Relaxed structures: F-43m InSb(111)A on R-3 La4Ti3O12(0001)

4 cells of InSb(111)A on 3 of La4Ti3O12(0001), with [1-10] along [10-10]; the film is strained by +4.1% and +4.1% in the plane and −2.3% along its normal. The learned potential PET-MAD placed the film on the substrate, for up to three pairs of terminations. DFT then relaxed up to 6 Å on each side of the interface, with the rest of the substrate held and the rest of the film rigid, and the same atoms of each slab alone.

The interface (24 In, 36 La, 108 O, 24 Sb and 27 Ti atoms), relaxed in r2SCAN+rVV10:
219
Lattice="0 9.6121 0 -8.3244 -4.8061 0 0 0 61.44" pbc="T T F"
O -7.151 -3.61 6.815
O -5.1 -1.613 6.815
La -2.775 -1.595 6.784
O -7.169 0.423 6.814
O -1.62 0.423 6.814
O -4.377 1.196 6.815
O -7.875 3.193 6.815
La -5.55 3.211 6.784
O -2.325 3.193 6.815
La 0 3.211 6.784
O -4.394 5.229 6.814
O -1.602 6.003 6.815
Ti -5.551 -3.203 7.594
Ti -2.776 1.603 7.594
Ti -0.001 6.41 7.594
La -5.551 0.001 8.722
La -0.001 0.001 8.722
La -2.776 4.807 8.722
O -6.79 -2.079 8.928
O -3.133 -0.038 8.925
O -6.735 2.112 8.934
O -1.185 2.112 8.934
O -4.015 2.727 8.928
O -5.908 4.768 8.925
O -0.358 4.768 8.925
O -3.96 6.918 8.934
O -1.24 7.533 8.928
Ti -2.774 -1.602 10.066
Ti -5.549 3.204 10.066
Ti 0 3.204 10.066
O -7.986 -3.192 11.119
O -4.315 -1.093 11.123
O -7.105 -0.512 11.112
O -1.555 -0.512 11.112
O -5.211 1.615 11.119
O -7.09 3.713 11.123
O -1.54 3.713 11.123
O -4.33 4.294 11.112
O -2.436 6.421 11.119
La -5.55 -3.204 11.219
La -2.775 1.602 11.219
La 0 6.408 11.219
Ti -5.55 0 12.402
Ti 0 0 12.402
Ti -2.775 4.806 12.402
O -5.916 -1.638 13.218
O -3.948 0.502 13.218
O -6.785 1.136 13.218
O -1.236 1.136 13.218
O -3.141 3.168 13.218
O -6.723 5.308 13.218
O -1.173 5.308 13.218
O -4.01 5.942 13.218
O -0.366 7.974 13.218
La -2.775 -1.602 13.52
La -5.55 3.204 13.52
La 0 3.204 13.52
La -5.55 -3.204 15.218
La -2.775 1.602 15.218
La 0 6.408 15.218
O -7.958 -3.168 15.52
O -4.314 -1.136 15.52
O -7.151 -0.502 15.52
O -1.602 -0.502 15.52
O -5.183 1.638 15.52
O -7.089 3.67 15.52
O -1.539 3.67 15.52
O -4.377 4.304 15.52
O -2.409 6.444 15.52
Ti -5.55 0 16.336
Ti 0 0 16.336
Ti -2.775 4.806 16.336
La -2.775 -1.602 17.519
La -5.55 3.204 17.519
La 0 3.204 17.519
O -5.87 -1.604 17.636
O -4 0.525 17.636
O -6.778 1.079 17.636
O -1.229 1.079 17.636
O -3.095 3.202 17.636
O -6.775 5.331 17.636
O -1.226 5.331 17.636
O -4.004 5.885 17.636
O -0.32 8.008 17.636
Ti -5.55 -3.204 18.716
Ti -2.775 1.602 18.716
Ti 0 6.408 18.716
O -7.096 -2.681 19.796
O -4.324 -2.127 19.796
O -8.004 0.002 19.796
O -2.454 0.002 19.796
O -4.321 2.125 19.796
O -7.099 2.679 19.796
O -1.549 2.679 19.796
O -5.229 4.808 19.796
O -1.546 6.931 19.796
La -5.55 0 19.913
La 0 0 19.913
La -2.775 4.806 19.913
Ti -2.775 -1.602 21.096
Ti -5.55 3.204 21.096
Ti 0 3.204 21.096
O -6.723 -1.1 21.912
O -4.01 -0.466 21.912
O -5.916 1.566 21.912
O -0.366 1.566 21.912
O -3.948 3.706 21.912
O -6.785 4.34 21.912
O -1.236 4.34 21.912
O -3.141 6.372 21.912
O -1.173 8.512 21.912
La -5.55 -3.204 22.214
La -2.775 1.602 22.214
La 0 6.408 22.214
La -5.55 0 23.912
La 0 0 23.912
La -2.775 4.806 23.912
O -7.089 -2.738 24.214
O -4.377 -2.104 24.214
O -7.958 0.036 24.214
O -2.409 0.036 24.214
O -4.314 2.068 24.214
O -7.151 2.702 24.214
O -1.602 2.702 24.214
O -5.183 4.842 24.214
O -1.539 6.874 24.214
Ti -2.775 -1.602 25.03
Ti -5.55 3.204 25.03
Ti 0 3.204 25.03
La -2.766 1.615 26.216
La -5.542 6.394 26.216
La -0.017 6.409 26.217
O -0.336 1.597 26.325
O -3.994 3.728 26.295
O -6.772 4.3 26.325
O -1.231 4.286 26.298
O -3.097 6.402 26.295
O -1.213 8.523 26.323
O -6.783 -1.059 26.362
O -4.017 -0.539 26.361
O -5.85 1.597 26.362
Ti -5.55 -0.001 27.375
Ti 0.001 0 27.399
Ti -2.776 4.806 27.394
O -2.465 3.158 28.387
O -4.364 5.36 28.379
O -1.502 5.905 28.382
O -7.191 -3.661 28.515
O -1.562 0.412 28.51
O -7.9 3.249 28.51
O -5.277 -1.564 28.586
O -7.04 0.545 28.586
O -4.331 1.016 28.582
La -5.492 3.215 28.659
La -0.04 3.247 28.661
La -2.792 7.955 28.663
Ti -2.766 1.648 29.804
Ti -5.506 6.374 29.805
Ti -0.053 6.39 29.805
O -1.135 2.054 30.486
O -5.973 4.757 30.483
O -1.21 7.609 30.485
O -3.897 2.824 30.596
O -0.515 4.824 30.593
O -3.918 6.75 30.593
La -5.551 0.003 30.653
La -8.319 4.808 30.673
O -3.145 0.096 30.846
O -6.662 -2.137 30.851
O -6.844 2.031 30.85
La -2.781 4.79 31.253
In -6.978 -2.429 33.082
In -2.716 -0.036 33.076
In -6.95 2.46 33.079
Sb -1.471 2.531 33.593
Sb -5.393 4.829 33.596
Sb -1.466 7.037 33.597
Sb -5.542 0.007 33.915
In -1.368 2.373 36.425
In -5.585 4.814 36.427
In -1.368 7.237 36.426
In -5.546 0.007 36.78
Sb 0.001 0.001 37.358
Sb -4.134 2.456 37.361
Sb -0.041 4.807 37.361
Sb -4.136 7.177 37.362
In -8.314 -4.787 40.197
In -4.152 -2.384 40.197
In -8.314 0.019 40.197
In -4.152 2.422 40.197
Sb -6.926 -2.383 41.048
Sb -2.764 0.02 41.048
Sb -6.926 2.423 41.048
Sb -2.764 4.826 41.048
In -6.926 -2.384 43.879
In -2.764 0.019 43.879
In -6.926 2.422 43.879
In -2.764 4.825 43.879
Sb -5.539 0.02 44.73
Sb -1.377 2.423 44.73
Sb -5.539 4.826 44.73
Sb -1.377 7.229 44.73
In -5.539 0.019 47.561
In -1.377 2.422 47.561
In -5.539 4.825 47.561
In -1.377 7.228 47.561
Sb -8.314 -4.786 48.413
Sb -4.151 -2.383 48.413
Sb -8.314 0.02 48.413
Sb -4.151 2.423 48.413
In -4.22 -2.292 51.265
In -8.204 0.01 51.266
In -0.003 0.009 51.276
In -4.223 2.308 51.265
Sb -2.773 4.815 51.806
Sb -6.946 -2.408 52.19
Sb -2.758 0.009 52.191
Sb -6.948 2.428 52.194
In -2.764 4.819 54.722

The strained slab of F-43m InSb(111)A alone (24 In and 24 Sb atoms), relaxed in r2SCAN+rVV10:
48
Lattice="0 9.6121 0 -8.3244 -4.8061 0 0 0 34.56" pbc="T T F"
In -7.045 -2.59 6.707
In -2.556 -0.017 6.713
In -7.057 2.581 6.712
Sb -1.518 2.637 6.709
Sb -5.281 4.81 6.711
Sb -1.545 6.933 6.706
Sb -5.547 0.002 6.76
In -5.56 -0.009 9.637
In -1.402 2.399 9.572
In -5.557 4.798 9.574
In -1.403 7.191 9.569
Sb -4.171 2.401 10.472
Sb -0.015 4.797 10.472
Sb -4.172 7.197 10.473
Sb -0.014 9.603 10.462
In -4.186 -2.409 13.301
In -0.023 -0.006 13.301
In -4.186 2.397 13.301
In -0.023 4.8 13.301
Sb -6.96 -2.409 14.152
Sb -2.798 -0.006 14.152
Sb -6.96 2.397 14.152
Sb -2.798 4.8 14.152
In -6.96 -2.409 16.983
In -2.798 -0.006 16.983
In -6.96 2.397 16.983
In -2.798 4.8 16.983
Sb -5.573 -0.006 17.835
Sb -1.411 2.397 17.835
Sb -5.573 4.8 17.835
Sb -1.411 7.203 17.835
In -5.573 -0.006 20.666
In -1.411 2.397 20.666
In -5.573 4.8 20.666
In -1.411 7.203 20.666
Sb -4.186 -2.409 21.517
Sb -0.023 -0.006 21.517
Sb -4.186 2.397 21.517
Sb -0.023 4.8 21.517
In -4.254 -2.318 24.37
In -8.239 -0.015 24.37
In -0.037 -0.017 24.381
In -4.257 2.282 24.37
Sb -2.807 4.789 24.91
Sb -6.98 -2.433 25.294
Sb -2.792 -0.016 25.296
Sb -6.982 2.403 25.298
In -2.798 4.793 27.826

The interface (24 In, 36 La, 108 O, 24 Sb and 27 Ti atoms), relaxed in r2SCAN+rVV10:
219
Lattice="0 9.6121 0 -8.3244 -4.8061 0 0 0 60.48" pbc="T T F"
O -7.151 -3.61 7.108
O -5.1 -1.613 7.108
La -2.775 -1.595 7.077
O -7.169 0.423 7.107
O -1.62 0.423 7.107
O -4.377 1.196 7.108
O -7.875 3.193 7.108
La -5.55 3.211 7.077
O -2.325 3.193 7.108
La 0 3.211 7.077
O -4.394 5.229 7.107
O -1.602 6.003 7.108
Ti -5.551 -3.203 7.887
Ti -2.776 1.603 7.887
Ti -0.001 6.41 7.887
La -5.551 0.001 9.015
La -0.001 0.001 9.015
La -2.776 4.807 9.015
O -6.79 -2.079 9.221
O -3.133 -0.038 9.218
O -6.735 2.112 9.227
O -1.185 2.112 9.227
O -4.015 2.727 9.221
O -5.908 4.768 9.218
O -0.358 4.768 9.218
O -3.96 6.918 9.227
O -1.24 7.533 9.221
Ti -2.774 -1.602 10.359
Ti -5.549 3.204 10.359
Ti 0 3.204 10.359
O -7.986 -3.192 11.412
O -4.315 -1.093 11.415
O -7.105 -0.512 11.405
O -1.555 -0.512 11.405
O -5.211 1.615 11.412
O -7.09 3.713 11.415
O -1.54 3.713 11.415
O -4.33 4.294 11.405
O -2.436 6.421 11.412
La -5.55 -3.204 11.512
La -2.775 1.602 11.512
La 0 6.408 11.512
Ti -5.55 0 12.695
Ti 0 0 12.695
Ti -2.775 4.806 12.695
O -5.916 -1.638 13.511
O -3.948 0.502 13.511
O -6.785 1.136 13.511
O -1.236 1.136 13.511
O -3.141 3.168 13.511
O -6.723 5.308 13.511
O -1.173 5.308 13.511
O -4.01 5.942 13.511
O -0.366 7.974 13.511
La -2.775 -1.602 13.813
La -5.55 3.204 13.813
La 0 3.204 13.813
La -5.55 -3.204 15.511
La -2.775 1.602 15.511
La 0 6.408 15.511
O -7.958 -3.168 15.813
O -4.314 -1.136 15.813
O -7.151 -0.502 15.813
O -1.602 -0.502 15.813
O -5.183 1.638 15.813
O -7.089 3.67 15.813
O -1.539 3.67 15.813
O -4.377 4.304 15.813
O -2.409 6.444 15.813
Ti -5.55 0 16.629
Ti 0 0 16.629
Ti -2.775 4.806 16.629
La -2.775 -1.602 17.812
La -5.55 3.204 17.812
La 0 3.204 17.812
O -5.87 -1.604 17.929
O -4 0.525 17.929
O -6.778 1.079 17.929
O -1.229 1.079 17.929
O -3.095 3.202 17.929
O -6.775 5.331 17.929
O -1.226 5.331 17.929
O -4.004 5.885 17.929
O -0.32 8.008 17.929
Ti -5.55 -3.204 19.009
Ti -2.775 1.602 19.009
Ti 0 6.408 19.009
O -7.096 -2.681 20.088
O -4.324 -2.127 20.088
O -8.004 0.002 20.088
O -2.454 0.002 20.088
O -4.321 2.125 20.088
O -7.099 2.679 20.088
O -1.549 2.679 20.088
O -5.229 4.808 20.088
O -1.546 6.931 20.088
La -5.55 0 20.206
La 0 0 20.206
La -2.775 4.806 20.206
Ti -2.775 -1.602 21.389
Ti -5.55 3.204 21.389
Ti 0 3.204 21.389
O -6.723 -1.1 22.205
O -4.01 -0.466 22.205
O -5.916 1.566 22.205
O -0.366 1.566 22.205
O -3.948 3.706 22.205
O -6.785 4.34 22.205
O -1.236 4.34 22.205
O -3.141 6.372 22.205
O -1.173 8.512 22.205
La -5.55 -3.204 22.507
La -2.775 1.602 22.507
La 0 6.408 22.507
La -5.55 0 24.205
La 0 0 24.205
La -2.775 4.806 24.205
O -7.089 -2.738 24.507
O -4.377 -2.104 24.507
O -7.958 0.036 24.507
O -2.409 0.036 24.507
O -4.314 2.068 24.507
O -7.151 2.702 24.507
O -1.602 2.702 24.507
O -5.183 4.842 24.507
O -1.539 6.874 24.507
Ti -2.775 -1.602 25.323
Ti -5.55 3.204 25.323
Ti 0 3.204 25.323
La -5.567 -3.178 26.494
La -2.744 1.601 26.495
La -0.014 6.381 26.496
O -6.809 -1.023 26.627
O -4.006 -0.504 26.597
O -0.255 1.6 26.628
O -1.259 4.227 26.63
O -3.11 6.391 26.598
O -1.207 8.528 26.596
O -5.907 1.616 26.654
O -3.994 3.686 26.654
O -6.743 4.308 26.655
Ti -8.322 -4.802 27.7
Ti -5.556 -0.002 27.7
Ti -2.772 4.8 27.697
O -5.199 -1.687 28.647
O -1.63 0.536 28.654
O -7.994 3.22 28.747
O -1.497 5.95 28.656
La -2.776 -1.602 28.756
O -4.346 1.073 28.754
O -4.308 5.303 28.757
La -5.551 3.2 28.862
O -7.156 -3.777 28.956
O -7.027 0.494 28.952
O -2.461 3.276 28.956
La -8.323 -1.604 29.089
Ti -5.496 -3.111 30.07
Ti -2.72 1.503 30.073
Ti -0.112 6.411 30.069
O -3.302 -0.151 30.833
O -3.771 6.829 30.822
O -1.251 7.739 30.829
O -6.578 -1.922 30.889
O -1.156 1.846 30.901
O -0.587 4.879 30.894
O -6.931 2.252 30.977
O -4.031 2.486 30.977
O -5.688 4.882 30.986
La -5.626 0.338 31.188
La -3.027 4.575 31.169
La -7.995 4.697 31.192
Sb -2.789 -1.606 32.374
In -5.522 -1.773 33.889
In -1.556 0.869 33.901
In -1.254 5.726 33.874
Sb -8.321 -1.578 34.707
Sb -4.261 0.774 34.934
Sb -8.313 3.319 34.927
In -5.526 3.257 34.889
Sb -4.037 5.619 34.986
In -0.022 3.207 37.606
In -4.197 0.817 37.798
In -4.201 5.592 37.828
In -0.005 8.008 37.793
Sb -6.959 -4 38.596
Sb -2.797 -1.597 38.596
Sb -6.959 0.806 38.596
Sb -2.797 3.209 38.596
In -6.959 -4 41.427
In -2.797 -1.597 41.427
In -6.959 0.806 41.427
In -2.797 3.209 41.427
Sb -5.572 -1.597 42.278
Sb -1.409 0.806 42.278
Sb -5.572 3.209 42.278
Sb -1.409 5.612 42.278
In -5.572 -1.597 45.109
In -1.409 0.806 45.109
In -5.572 3.209 45.109
In -1.409 5.612 45.109
Sb -4.184 0.806 45.961
Sb -0.022 3.209 45.961
Sb -4.184 5.612 45.961
Sb -0.022 8.015 45.961
In -4.184 0.806 48.791
In -0.022 3.209 48.791
In -4.184 5.612 48.791
In -0.022 8.015 48.791
Sb -6.947 -3.98 49.645
Sb -2.822 -1.6 49.645
Sb -6.948 0.783 49.645
Sb -2.798 3.208 49.575
In -7.297 1.366 52.389
In -2.807 3.204 52.401
In -7.302 5.02 52.384
In -2.131 8.002 52.385
Sb -1.456 0.853 53.591
Sb -5.512 3.199 53.593
Sb -1.45 5.546 53.602

The strained slab of F-43m InSb(111)A alone (24 In and 24 Sb atoms), relaxed in r2SCAN+rVV10:
48
Lattice="0 9.6121 0 -8.3244 -4.8061 0 0 0 34.56" pbc="T T F"
Sb -2.796 -1.613 6.462
In -5.25 -1.597 8.202
In -1.573 0.502 8.196
In -1.554 5.882 8.203
Sb -0.02 3.199 8.763
Sb -4.183 0.818 9.395
Sb -8.317 3.207 9.391
In -5.549 3.226 9.366
Sb -4.168 5.624 9.419
In -0.021 3.211 11.802
In -4.197 0.823 12.209
In -4.198 5.597 12.227
In -0.006 8.017 12.205
Sb -6.96 -3.995 12.965
Sb -2.798 -1.592 12.965
Sb -6.96 0.811 12.965
Sb -2.798 3.215 12.965
In -6.96 -3.995 15.796
In -2.798 -1.592 15.796
In -6.96 0.811 15.796
In -2.798 3.214 15.796
Sb -5.573 -1.592 16.648
Sb -1.411 0.811 16.648
Sb -5.573 3.215 16.648
Sb -1.411 5.617 16.648
In -5.573 -1.592 19.479
In -1.411 0.811 19.479
In -5.573 3.214 19.479
In -1.411 5.617 19.479
Sb -4.185 0.811 20.33
Sb -0.023 3.214 20.33
Sb -4.185 5.617 20.33
Sb -0.023 8.021 20.33
In -4.185 0.811 23.161
In -0.023 3.214 23.161
In -4.185 5.617 23.161
In -0.023 8.02 23.161
Sb -2.799 3.213 23.945
Sb -6.948 -3.975 24.015
Sb -2.824 -1.595 24.015
Sb -6.949 0.788 24.015
In -7.298 1.372 26.759
In -2.808 3.209 26.771
In -7.303 5.026 26.754
In -2.132 8.007 26.755
Sb -1.457 0.858 27.961
Sb -5.513 3.204 27.962
Sb -1.451 5.551 27.971
